Relaxed structures from a DFT study of interstitial H in amorphous InGaZnO4 of low density (5.53 g/cm³)

They can include metastable forms and reference structures, such as a clean host or a free molecule. Learned potentials proposed many of the starting structures, and made any amorphous part.

A periodic cell (Ga24HIn24O96Zn24, charge -1), relaxed in HSE06:
169
Lattice="13.1425 0 0 0 13.1425 0 0 0 13.1425" pbc="T T T"
O 3.667 0.075 0.141
Zn 5.285 4.376 0.074
Zn 9.938 7.139 0.144
Zn 7.523 2.08 0.27
O 11.804 7.37 0.349
O 5.392 10.74 0.256
O 11.279 1.042 0.379
O 3.51 5.158 0.55
O 11.289 4.193 0.766
Ga 8.354 9.594 0.912
Ga 6.58 12.082 0.904
O 4.006 7.902 1.147
In 11.687 9.902 1.121
Zn 2.323 3.639 1.228
In 12.729 5.637 1.222
Ga 2.13 8.419 1.246
O 6.96 8.402 1.306
O 2.79 10.182 1.305
O 0.881 13.036 1.279
O 6.121 5.459 1.436
Ga 5.241 9.277 1.441
O 8.046 11.245 1.452
Ga 12.286 0.369 1.724
O 9.019 6.226 1.717
O 9.917 9.009 1.722
In 9.456 4.146 1.782
Ga 4.44 6.225 1.879
Zn 3.966 0.666 1.957
O 8.114 2.453 2.096
O 0.34 9.466 2.127
O 3.663 2.524 2.179
Ga 7.205 6.738 2.236
O 11.694 11.774 2.166
O 5.919 0.041 2.281
In 1.586 11.408 2.37
O 0.974 4.371 2.47
O 1.48 7.163 2.596
O 11.923 6.765 2.974
O 12.321 1.667 3.072
O 5.431 10.034 3.101
O 3.641 5.259 3.322
O 5.433 7.131 3.292
In 9.991 7.674 3.279
Ga 0.043 8.116 3.415
O 3.353 12.526 3.376
In 6.958 1.643 3.538
Ga 3.959 3.444 3.697
O 10.32 4.037 3.68
Ga 1.71 5.607 3.819
O 7.985 7.25 3.893
In 5.313 11.854 3.985
O 11.277 9.419 4.113
In 10.568 2.025 4.171
In 0.34 2.993 4.204
Zn 6.393 8.764 4.247
O 0.77 11.829 4.165
O 5.641 3.131 4.306
In 11.9 11.398 4.284
Zn 11.528 5.392 4.479
H 7.838 9.624 4.552
O 2.418 3.391 4.755
Ga 4.365 6.658 4.777
O 6.158 0.354 4.922
O 8.675 1.616 4.948
O 0.201 4.971 4.887
O 10.891 13.106 4.896
In 2.303 12.936 5.148
O 2.571 6.634 5.151
O 0.28 8.229 5.232
O 10.431 6.86 5.252
Zn 8.55 6.488 5.635
O 5.005 8.285 5.612
O 0.976 1.317 5.756
O 11.761 2.543 5.83
Zn 6.125 4.164 5.929
O 5.445 10.972 5.92
Zn 9.194 13.034 5.895
In 11.549 8.529 6.005
O 3.647 1.301 6.073
O 5.198 5.739 6.118
Zn 8.38 9.728 6.088
Ga 5.445 1.269 6.336
O 8.081 11.632 6.293
Ga 2.332 2.526 6.401
Zn 8.433 2.834 6.409
O 8.022 4.801 6.356
Zn 1.539 7.438 6.517
O 2.715 11.5 6.477
In 12.202 0.524 6.633
In 3.901 9.791 6.599
O 12.428 11.5 6.598
O 6.532 2.581 6.967
O 8.072 7.883 7.053
O 10.046 9.618 7.061
Ga 6.545 11.683 7.235
In 5.99 7.292 7.306
Zn 1.054 10.911 7.302
O 2.071 9.145 7.435
O 10.207 0.003 7.647
Zn 11.608 3.277 7.63
O 5.585 0.052 7.728
O 2.201 3.374 7.944
Zn 10.851 11.232 7.934
O 9.554 3.097 7.995
O 11.636 7.883 7.958
Ga 9.701 8.074 8.275
O 4.735 8.664 8.281
O 1.303 6.783 8.367
O 12.357 1.518 8.476
In 8.164 4.887 8.456
O 12.363 4.702 8.57
Zn 1.176 4.86 8.73
O 6.476 6.045 8.844
O 6.933 10.874 8.796
O 9.687 6.229 8.863
O 1.156 11.826 9.011
In 9.572 1.347 9.107
Ga 13.003 7.677 9.12
Ga 5.868 0.806 9.358
In 2.7 8.575 9.396
O 4.99 2.465 9.597
Zn 3.031 2.772 9.621
Ga 11.205 5.507 9.733
O 11.388 10.761 9.7
O 7.636 0.759 9.755
In 5.631 9.832 9.838
O 9.335 8.844 9.918
Ga 0.108 1.208 10.017
In 2.922 12.277 9.951
O 0.727 8.969 10.139
O 3.692 10.319 10.156
O 1.992 1.168 10.27
O 7.685 3.893 10.253
Zn 5.415 6.635 10.386
O 2.123 4.355 10.499
O 12.207 6.82 10.525
O 4.796 13.005 10.524
O 3.554 7.155 10.567
Ga 5.941 3.543 10.714
In 0.124 10.973 10.654
O 10.446 4.341 10.903
O 6.433 8.276 10.899
O 9.993 1.309 11.093
O 12.736 2.67 11.096
Ga 8.195 8.026 11.131
Ga 10.266 10.133 11.066
O 12.851 13.024 11.284
O 5.205 5.035 11.393
Zn 8.288 13.022 11.351
Ga 8.767 4.658 11.538
O 9.603 11.715 11.727
Ga 0.98 3.621 11.756
O 1.976 11.656 11.793
O 8.67 6.433 11.91
In 2.593 6.106 12.017
Zn 12.914 7.96 12.006
Zn 11.024 12.982 11.999
Zn 5.081 0.828 12.211
O 11.921 9.951 12.191
In 10.997 2.803 12.328
O 5.853 2.651 12.428
O 9.067 9.066 12.41
In 1.617 0.466 12.552
O 0.8 5.157 12.725
O 6.984 0.244 12.773
O 1.566 7.832 12.771
O 1.794 2.476 12.925
O 8.826 3.482 12.942
Zn 3.534 11.192 12.893

A periodic cell (Ga24HIn24O96Zn24, charge +1), relaxed in r2SCAN:
169
Lattice="13.1425 0 0 0 13.1425 0 0 0 13.1425" pbc="T T T"
O 3.712 0.053 0.058
Zn 5.397 4.362 0.096
Zn 7.573 2.082 0.284
Zn 10.289 6.641 0.276
O 11.334 1.221 0.363
O 11.995 7.504 0.379
O 5.382 10.743 0.355
O 3.606 5.086 0.592
O 11.224 4.611 0.659
Ga 6.605 12.086 0.917
O 4.172 7.834 1.133
Ga 2.348 8.303 1.059
Ga 8.408 9.669 1.055
In 11.739 9.788 1.063
O 7.047 8.356 1.195
O 2.643 10.121 1.222
Zn 2.344 3.634 1.273
In 12.975 5.761 1.311
O 0.88 13.017 1.26
O 6.232 5.421 1.474
Ga 5.389 9.215 1.453
Ga 12.271 0.345 1.657
O 9.967 8.99 1.72
O 7.947 11.249 1.747
In 9.476 4.112 1.84
Zn 3.881 0.607 1.885
Ga 4.515 6.127 1.937
O 9.108 6.188 1.856
O 11.574 11.79 1.997
O 8.172 2.342 2.139
O 3.602 2.434 2.244
Ga 7.306 6.763 2.195
O 5.847 0.036 2.283
O 1.442 7.213 2.287
In 1.477 11.339 2.371
O 0.947 4.303 2.545
O 0.028 9.658 2.588
O 12.208 1.591 3.038
O 11.98 6.765 3.088
O 5.556 9.856 3.169
In 10.034 7.762 3.35
O 3.274 12.424 3.304
O 3.642 5.11 3.358
O 5.41 6.972 3.403
In 6.945 1.487 3.533
Ga 0.232 8.013 3.451
O 10.319 3.93 3.718
Ga 3.947 3.304 3.771
O 7.957 7.518 3.802
In 5.206 11.744 3.844
In 10.425 1.871 4.102
Ga 1.625 5.147 4.092
In 11.8 11.29 4.071
O 0.618 11.985 4.123
In 0.136 2.772 4.329
O 10.705 9.582 4.412
O 5.571 2.856 4.496
Zn 11.429 5.37 4.524
Zn 6.218 8.529 4.466
Ga 4.125 6.495 4.728
O 2.34 3.403 4.8
O 10.807 12.984 4.854
O 6.201 0.114 4.993
O 8.573 1.53 5.016
O 0.01 4.716 5.049
O 2.283 6.56 5.026
H 7.905 11.126 5.019
In 2.231 12.904 5.094
O 10.326 6.826 5.321
O 0.19 8.305 5.257
Zn 8.374 6.594 5.539
O 4.502 8.137 5.59
O 0.916 1.283 5.815
O 11.604 2.345 5.84
O 5.368 10.789 5.752
O 3.61 1.271 5.941
O 8.075 11.362 5.942
Zn 9.178 12.977 5.918
In 11.419 8.566 6.041
Zn 6.053 4.154 6.06
O 4.845 5.541 6.148
Ga 5.425 1.334 6.181
O 7.937 4.868 6.309
O 7.245 8.057 6.295
Ga 2.298 2.46 6.428
Zn 8.411 2.874 6.395
Zn 1.455 7.456 6.515
O 2.608 11.488 6.463
In 12.117 0.384 6.631
In 3.723 9.772 6.559
O 12.344 11.399 6.684
Ga 6.384 11.762 6.889
O 6.532 2.54 7.016
Zn 8.049 9.55 7.131
In 5.585 7.168 7.263
O 9.905 9.401 7.423
Zn 0.962 10.861 7.354
Zn 11.613 3.271 7.525
O 5.567 0.068 7.629
O 1.962 9.121 7.561
O 10.052 13.008 7.644
O 9.558 3.175 7.952
O 2.209 3.26 7.987
O 11.989 8.063 7.974
Zn 10.846 11.168 8.011
O 1.458 6.646 8.308
O 4.702 8.799 8.264
O 7.027 10.739 8.312
In 8.254 4.989 8.418
O 12.163 1.434 8.523
O 12.435 4.605 8.527
Zn 1.25 4.781 8.708
Ga 10.305 8.098 8.741
O 6.539 6.142 8.754
O 9.871 6.281 8.802
O 1.233 11.797 9.027
In 9.696 1.389 9.073
Ga 0.163 7.628 9.135
Ga 5.94 0.92 9.225
O 5.048 2.561 9.537
In 2.844 8.719 9.534
O 7.695 0.806 9.67
Zn 3.098 2.734 9.656
Ga 11.338 5.434 9.712
In 5.804 9.89 9.725
O 11.417 10.761 9.746
Ga 0.1 1.268 10.002
In 2.993 12.322 9.954
O 9.551 8.804 10.201
O 0.846 8.957 10.233
O 1.994 1.188 10.254
O 7.702 4.062 10.257
O 3.925 10.411 10.323
Zn 5.587 6.687 10.382
O 4.887 13.101 10.42
O 2.217 4.334 10.508
O 12.294 6.819 10.453
O 3.716 7.141 10.463
Ga 5.971 3.61 10.702
In 0.164 11.002 10.679
O 6.605 8.335 10.8
O 10.441 4.421 10.906
O 12.769 2.777 11.048
O 9.996 1.466 11.092
Ga 10.308 10.277 11.21
Zn 8.339 0.064 11.339
O 12.889 13.091 11.289
O 5.232 5.107 11.424
Ga 8.296 8.131 11.412
Ga 8.77 4.741 11.586
O 9.674 11.924 11.702
Ga 1.048 3.632 11.783
O 2.005 11.645 11.767
In 2.821 5.997 11.924
Zn 11.078 0.01 11.992
Zn 13.085 7.924 11.955
O 8.801 6.502 12.1
Zn 5.138 0.832 12.157
O 11.992 10.009 12.181
In 11.048 2.956 12.331
O 5.924 2.664 12.389
O 8.913 9.499 12.449
In 1.63 0.461 12.538
O 1.798 7.786 12.562
O 7.02 0.246 12.794
O 0.931 5.168 12.76
Zn 3.55 11.136 12.864
O 1.826 2.47 12.957
O 8.838 3.531 12.984

A periodic cell (Ga24HIn24O96Zn24, charge +1), relaxed in HSE06:
169
Lattice="13.1425 0 0 0 13.1425 0 0 0 13.1425" pbc="T T T"
O 3.703 0.07 0.078
Zn 5.39 4.395 0.073
Zn 7.559 2.095 0.291
Zn 10.302 6.588 0.255
O 11.335 1.225 0.361
O 11.988 7.489 0.38
O 5.376 10.754 0.381
O 3.606 5.12 0.574
O 11.227 4.6 0.657
Ga 6.6 12.096 0.934
Ga 8.418 9.677 1.047
Ga 2.341 8.315 1.073
In 11.732 9.793 1.069
O 4.165 7.866 1.159
O 7.053 8.372 1.201
Zn 2.347 3.648 1.254
In 12.98 5.765 1.302
O 2.615 10.133 1.251
O 0.868 13.015 1.261
O 6.224 5.45 1.459
Ga 5.399 9.228 1.473
Ga 12.266 0.358 1.662
O 7.964 11.262 1.717
In 9.481 4.101 1.833
O 9.113 6.171 1.839
O 9.97 9.027 1.75
Zn 3.879 0.616 1.909
Ga 4.515 6.149 1.933
O 11.579 11.799 2.003
O 8.138 2.372 2.141
O 3.603 2.45 2.229
Ga 7.326 6.764 2.165
O 5.846 0.039 2.298
O 1.431 7.231 2.293
In 1.45 11.349 2.382
O 0.953 4.328 2.521
O 0.016 9.66 2.576
O 12.208 1.593 3.054
O 11.967 6.773 3.075
O 5.591 9.89 3.178
O 3.64 5.121 3.344
In 10.036 7.771 3.343
O 3.267 12.428 3.323
O 5.395 6.98 3.405
Ga 0.213 8.021 3.444
In 6.944 1.501 3.539
Ga 3.951 3.321 3.747
O 10.316 3.911 3.703
O 7.966 7.495 3.778
In 5.196 11.76 3.861
In 10.44 1.874 4.134
Ga 1.626 5.139 4.076
In 11.784 11.301 4.064
O 0.606 11.975 4.132
In 0.143 2.756 4.344
Zn 6.218 8.519 4.448
O 10.729 9.582 4.423
O 5.57 2.874 4.465
Zn 11.428 5.364 4.491
Ga 4.116 6.504 4.723
O 2.344 3.393 4.78
O 10.814 12.983 4.869
O 6.196 0.134 4.976
O 8.584 1.533 5.013
O 0.009 4.697 5.015
O 2.281 6.539 5.028
H 7.869 11.159 5.035
In 2.22 12.89 5.104
O 10.327 6.828 5.3
O 0.176 8.285 5.251
Zn 8.377 6.585 5.52
O 4.497 8.147 5.582
O 0.929 1.283 5.806
O 5.342 10.819 5.769
O 3.615 1.255 5.949
O 11.621 2.335 5.855
Zn 9.186 12.977 5.927
Zn 6.056 4.157 6.022
In 11.416 8.542 6.038
O 8.054 11.379 5.954
O 4.859 5.554 6.131
Ga 5.425 1.317 6.189
O 7.939 4.868 6.319
O 7.249 8.058 6.271
Ga 2.315 2.457 6.413
Zn 8.395 2.868 6.406
O 2.602 11.465 6.443
Zn 1.45 7.448 6.509
In 12.122 0.385 6.646
In 3.723 9.763 6.563
O 12.36 11.432 6.723
Ga 6.374 11.74 6.922
O 6.515 2.545 6.992
Zn 8.063 9.545 7.114
In 5.6 7.165 7.234
O 9.914 9.392 7.423
Zn 0.977 10.864 7.375
O 5.593 0.068 7.638
Zn 11.603 3.236 7.569
O 1.974 9.11 7.559
O 10.049 13.016 7.663
O 9.544 3.152 7.966
O 2.229 3.269 7.963
O 11.987 8.059 7.969
Zn 10.865 11.17 8.029
O 4.704 8.761 8.249
O 1.442 6.646 8.307
O 7.014 10.7 8.316
In 8.25 5.002 8.415
O 12.194 1.423 8.524
O 12.431 4.598 8.538
Zn 1.25 4.776 8.697
O 6.55 6.163 8.735
Ga 10.312 8.095 8.743
O 9.872 6.277 8.799
In 9.653 1.377 9.083
Ga 0.159 7.634 9.134
O 1.252 11.785 9.054
Ga 5.93 0.907 9.245
O 5.056 2.551 9.544
In 2.842 8.711 9.518
Zn 3.096 2.738 9.642
O 7.681 0.785 9.691
Ga 11.339 5.437 9.712
In 5.795 9.842 9.71
O 11.439 10.738 9.76
Ga 0.108 1.258 10.012
In 2.994 12.316 9.981
O 7.708 4.068 10.244
O 9.557 8.799 10.2
O 0.855 8.954 10.227
O 3.925 10.408 10.239
O 1.997 1.187 10.256
Zn 5.576 6.685 10.364
O 12.281 6.833 10.444
O 4.869 13.108 10.434
O 2.212 4.335 10.507
O 3.703 7.154 10.482
Ga 5.983 3.602 10.698
In 0.176 10.995 10.688
O 6.613 8.33 10.805
O 10.455 4.425 10.914
O 9.998 1.459 11.084
O 12.771 2.761 11.062
Ga 10.323 10.263 11.215
O 12.9 13.079 11.294
Zn 8.334 0.036 11.36
O 5.25 5.101 11.397
Ga 8.306 8.124 11.408
Ga 8.778 4.728 11.577
O 9.688 11.911 11.688
Ga 1.052 3.626 11.777
O 2.018 11.65 11.782
In 2.792 6.013 11.923
Zn 11.081 0.011 11.987
Zn 13.074 7.929 11.959
O 8.806 6.489 12.08
Zn 5.133 0.839 12.171
O 12.003 10.005 12.198
In 11.049 2.948 12.326
O 5.925 2.677 12.389
In 1.627 0.461 12.548
O 8.939 9.475 12.453
O 1.784 7.785 12.585
O 7.012 0.249 12.805
O 0.93 5.16 12.755
O 1.82 2.465 12.95
Zn 3.536 11.167 12.935
O 8.849 3.526 12.978

A periodic cell (Ga24HIn24O96Zn24, charge +1), relaxed in r2SCAN:
169
Lattice="13.1425 0 0 0 13.1425 0 0 0 13.1425" pbc="T T T"
O 3.743 0.033 0.103
Zn 5.333 4.391 0.054
Zn 10.211 6.552 0.141
H 8.756 11.585 0.227
Zn 7.47 2.105 0.253
O 5.398 10.694 0.285
O 11.293 1.149 0.428
O 11.841 7.497 0.434
O 11.151 4.585 0.623
O 3.547 5.099 0.577
Ga 6.485 12.113 0.786
Ga 8.352 9.444 0.947
O 8.154 11.302 0.999
O 6.913 8.345 1.202
In 11.719 9.763 1.156
Zn 2.369 3.59 1.28
In 12.889 5.722 1.311
O 3.998 7.84 1.285
Ga 2.128 8.389 1.319
O 2.886 10.146 1.331
O 0.939 13.052 1.305
O 6.158 5.42 1.457
Ga 5.215 9.242 1.495
Ga 12.321 0.342 1.71
In 9.391 4.121 1.807
O 9.016 6.212 1.769
Zn 3.947 0.615 1.93
Ga 4.46 6.136 1.944
O 9.865 9.22 1.916
O 8.054 2.43 2.079
O 11.758 11.731 2.124
O 3.69 2.459 2.229
Ga 7.195 6.756 2.245
O 0.435 9.401 2.168
O 5.958 13.105 2.263
In 1.605 11.372 2.361
O 0.954 4.262 2.49
O 1.394 7.02 2.593
O 11.909 6.737 3.037
O 12.289 1.592 3.085
O 5.75 9.954 3.117
In 10.014 7.68 3.261
O 3.608 5.172 3.358
O 5.461 6.987 3.4
O 3.36 12.475 3.364
Ga 0.053 8.082 3.504
In 6.945 1.586 3.55
O 10.292 3.964 3.668
Ga 3.923 3.356 3.777
O 7.979 7.516 3.794
Ga 1.608 5.456 3.891
In 5.31 11.782 3.92
O 11.383 9.364 4.115
In 10.518 1.939 4.157
O 0.802 11.753 4.198
In 0.272 2.887 4.255
In 11.914 11.374 4.254
O 5.583 2.994 4.454
Zn 11.417 5.36 4.516
Zn 6.276 8.602 4.47
O 2.346 3.366 4.791
Ga 4.197 6.526 4.779
O 6.16 0.266 4.944
O 0.062 4.857 4.917
O 10.855 13.039 4.888
O 8.632 1.564 4.974
O 2.415 6.449 5.222
In 2.312 12.887 5.172
O 10.34 6.86 5.297
O 0.287 8.174 5.316
Zn 8.396 6.63 5.553
O 4.574 8.217 5.568
O 0.935 1.246 5.81
O 11.705 2.461 5.845
O 5.309 10.887 5.818
Zn 9.144 12.909 5.86
O 3.634 1.29 6.037
Zn 6.12 4.176 5.992
In 11.517 8.509 6.027
O 8.011 11.444 5.972
O 4.999 5.62 6.173
Ga 5.442 1.349 6.257
O 8.001 4.886 6.294
O 7.327 8.127 6.285
Ga 2.292 2.473 6.431
Zn 8.449 2.863 6.386
Zn 1.541 7.404 6.603
In 3.729 9.799 6.603
O 12.346 11.418 6.643
O 2.638 11.556 6.649
In 12.143 0.466 6.662
Zn 8.139 9.735 6.935
Ga 6.474 11.761 6.936
O 6.573 2.582 7.005
In 5.697 7.248 7.272
O 9.998 9.426 7.286
Zn 0.95 10.872 7.376
O 5.61 0.067 7.648
Zn 11.64 3.327 7.559
O 1.952 9.135 7.576
O 10.119 13.057 7.609
O 9.591 3.181 7.944
O 2.164 3.266 8
O 11.989 8.061 8.016
Zn 10.849 11.206 8.01
O 4.659 8.742 8.304
In 8.236 4.987 8.394
O 7.022 10.675 8.364
O 1.491 6.698 8.464
O 12.18 1.478 8.558
O 12.449 4.679 8.557
Ga 10.252 8.112 8.646
Zn 1.267 4.803 8.762
O 6.604 6.236 8.815
O 9.851 6.294 8.801
In 9.702 1.394 9.051
O 1.12 11.814 9.066
Ga 0.108 7.618 9.227
Ga 5.935 0.873 9.258
O 5.013 2.513 9.525
In 2.799 8.672 9.53
O 7.707 0.765 9.66
Zn 3.062 2.723 9.656
Ga 11.303 5.448 9.741
In 5.767 9.885 9.736
O 11.316 10.894 9.822
In 2.942 12.293 9.916
Ga 0.081 1.231 10.046
O 9.453 8.884 10.056
O 7.686 3.935 10.16
O 1.977 1.161 10.28
O 0.808 8.956 10.309
O 3.865 10.395 10.307
Zn 5.529 6.723 10.413
O 4.84 13.065 10.422
O 2.213 4.339 10.542
O 12.204 6.844 10.536
Ga 5.939 3.597 10.652
O 3.67 7.22 10.66
In 0.123 10.993 10.732
O 10.426 4.308 10.837
O 6.558 8.361 10.874
O 10.016 1.338 11.086
O 12.758 2.729 11.108
Ga 8.292 8.027 11.24
Ga 10.273 10.223 11.245
Zn 8.357 0.062 11.324
O 5.301 5.111 11.389
O 12.865 13.068 11.356
Ga 8.739 4.621 11.49
Ga 1.04 3.626 11.792
O 1.993 11.639 11.79
O 8.779 6.395 11.933
In 2.667 6.101 12.044
Zn 12.969 7.984 12.039
O 9.568 11.818 11.984
Zn 5.056 0.877 12.113
Zn 11.059 13.062 12.056
O 11.954 9.998 12.236
In 11.018 2.883 12.342
O 5.847 2.677 12.358
O 9.094 9.162 12.451
In 1.661 0.455 12.557
O 6.967 0.28 12.71
O 0.815 5.181 12.727
O 1.602 7.804 12.83
Zn 3.557 11.106 12.815
O 1.849 2.467 12.948
O 8.823 3.462 12.921

A periodic cell (Ga24HIn24O96Zn24, charge +1), relaxed in HSE06:
169
Lattice="13.1425 0 0 0 13.1425 0 0 0 13.1425" pbc="T T T"
Zn 5.342 4.42 0.036
O 3.734 0.046 0.125
Zn 10.217 6.545 0.18
Zn 7.477 2.114 0.272
O 5.393 10.708 0.344
H 8.766 11.601 0.258
O 11.304 1.151 0.42
O 11.873 7.459 0.416
O 11.167 4.557 0.638
O 3.557 5.126 0.559
Ga 6.497 12.119 0.825
Ga 8.382 9.459 0.953
O 8.171 11.311 1.024
In 11.741 9.764 1.143
O 6.955 8.356 1.224
Zn 2.376 3.597 1.252
In 12.896 5.703 1.293
O 4.035 7.871 1.279
Ga 2.169 8.368 1.282
O 0.921 13.036 1.304
O 6.167 5.447 1.443
O 2.798 10.146 1.352
Ga 5.276 9.236 1.524
Ga 12.309 0.344 1.715
In 9.413 4.107 1.815
O 9.033 6.186 1.791
Ga 4.475 6.155 1.929
O 9.91 9.17 1.865
Zn 3.933 0.607 1.96
O 8.062 2.434 2.096
O 11.742 11.733 2.116
O 3.669 2.456 2.229
Ga 7.229 6.749 2.241
O 0.359 9.411 2.241
O 5.956 13.11 2.289
In 1.541 11.361 2.389
O 0.957 4.262 2.472
O 1.436 7.014 2.523
O 11.916 6.764 3.036
O 12.271 1.595 3.089
O 5.771 9.976 3.138
O 3.624 5.182 3.336
In 10.028 7.737 3.311
O 5.464 7.001 3.388
O 3.344 12.454 3.377
Ga 0.14 8.001 3.475
In 6.954 1.596 3.566
O 10.306 3.944 3.667
Ga 3.943 3.369 3.751
O 7.995 7.506 3.79
Ga 1.643 5.377 3.894
In 5.298 11.793 3.941
In 10.515 1.938 4.185
In 11.863 11.376 4.242
O 0.741 11.802 4.196
In 0.259 2.868 4.257
O 11.098 9.479 4.265
O 5.609 3.034 4.398
Zn 11.422 5.361 4.495
Zn 6.292 8.599 4.467
O 2.355 3.409 4.764
Ga 4.187 6.557 4.754
O 6.149 0.283 4.942
O 0.065 4.832 4.892
O 10.847 13.048 4.9
O 8.63 1.572 4.984
O 2.389 6.508 5.144
In 2.286 12.894 5.158
O 10.348 6.847 5.301
O 0.238 8.23 5.271
Zn 8.406 6.623 5.553
O 4.571 8.234 5.551
O 0.947 1.282 5.775
O 5.289 10.912 5.835
O 11.706 2.446 5.858
Zn 9.142 12.904 5.869
O 3.634 1.303 5.998
Zn 6.105 4.19 5.963
In 11.481 8.518 6.035
O 7.993 11.453 5.991
O 4.974 5.634 6.141
Ga 5.431 1.329 6.273
O 7.988 4.888 6.313
O 7.325 8.121 6.279
Ga 2.307 2.494 6.397
Zn 8.419 2.863 6.404
Zn 1.509 7.428 6.557
In 3.729 9.8 6.595
O 2.622 11.539 6.589
In 12.137 0.465 6.664
O 12.353 11.462 6.684
Zn 8.145 9.735 6.931
O 6.535 2.594 6.981
Ga 6.465 11.749 6.959
In 5.693 7.238 7.241
O 9.985 9.422 7.338
Zn 0.962 10.889 7.385
Zn 11.624 3.284 7.594
O 1.96 9.132 7.554
O 10.108 13.068 7.627
O 5.614 0.067 7.665
O 9.568 3.158 7.965
O 2.2 3.281 7.966
O 11.983 8.047 7.998
Zn 10.856 11.214 8.031
O 4.659 8.714 8.276
In 8.23 4.997 8.402
O 1.469 6.691 8.405
O 7.008 10.66 8.373
O 12.216 1.458 8.55
O 12.442 4.656 8.561
Zn 1.265 4.798 8.732
Ga 10.261 8.1 8.664
O 6.584 6.221 8.778
O 9.849 6.283 8.811
In 9.661 1.377 9.06
O 1.159 11.791 9.09
Ga 0.115 7.616 9.197
Ga 5.923 0.857 9.284
O 5.026 2.503 9.544
In 2.798 8.673 9.503
Zn 3.063 2.723 9.635
O 7.692 0.753 9.687
Ga 11.31 5.44 9.739
In 5.76 9.838 9.711
O 11.329 10.895 9.844
Ga 0.094 1.219 10.048
In 2.951 12.285 9.96
O 9.491 8.856 10.091
O 7.695 3.968 10.177
O 3.87 10.386 10.222
O 1.983 1.158 10.276
O 0.816 8.95 10.279
Zn 5.514 6.709 10.38
O 2.2 4.334 10.525
O 12.227 6.835 10.507
O 4.831 13.07 10.451
O 3.646 7.203 10.619
Ga 5.955 3.589 10.658
In 0.136 10.983 10.73
O 6.569 8.338 10.849
O 10.446 4.323 10.864
O 10.017 1.335 11.078
O 12.759 2.709 11.117
Zn 8.358 0.051 11.349
Ga 8.298 8.026 11.253
Ga 10.283 10.224 11.256
O 5.292 5.101 11.365
O 12.883 13.053 11.354
Ga 8.761 4.629 11.508
Ga 1.042 3.613 11.778
O 2.011 11.639 11.808
In 2.666 6.088 12.014
O 8.787 6.4 11.954
Zn 12.982 7.96 12.021
O 9.581 11.817 11.998
Zn 11.071 13.066 12.047
Zn 5.064 0.879 12.142
O 11.967 9.986 12.239
In 11.023 2.876 12.343
O 5.864 2.687 12.368
O 9.064 9.194 12.441
In 1.652 0.449 12.569
O 6.971 0.278 12.742
O 0.838 5.163 12.725
O 1.629 7.799 12.799
O 1.85 2.457 12.932
O 8.841 3.461 12.93
Zn 3.539 11.14 12.914
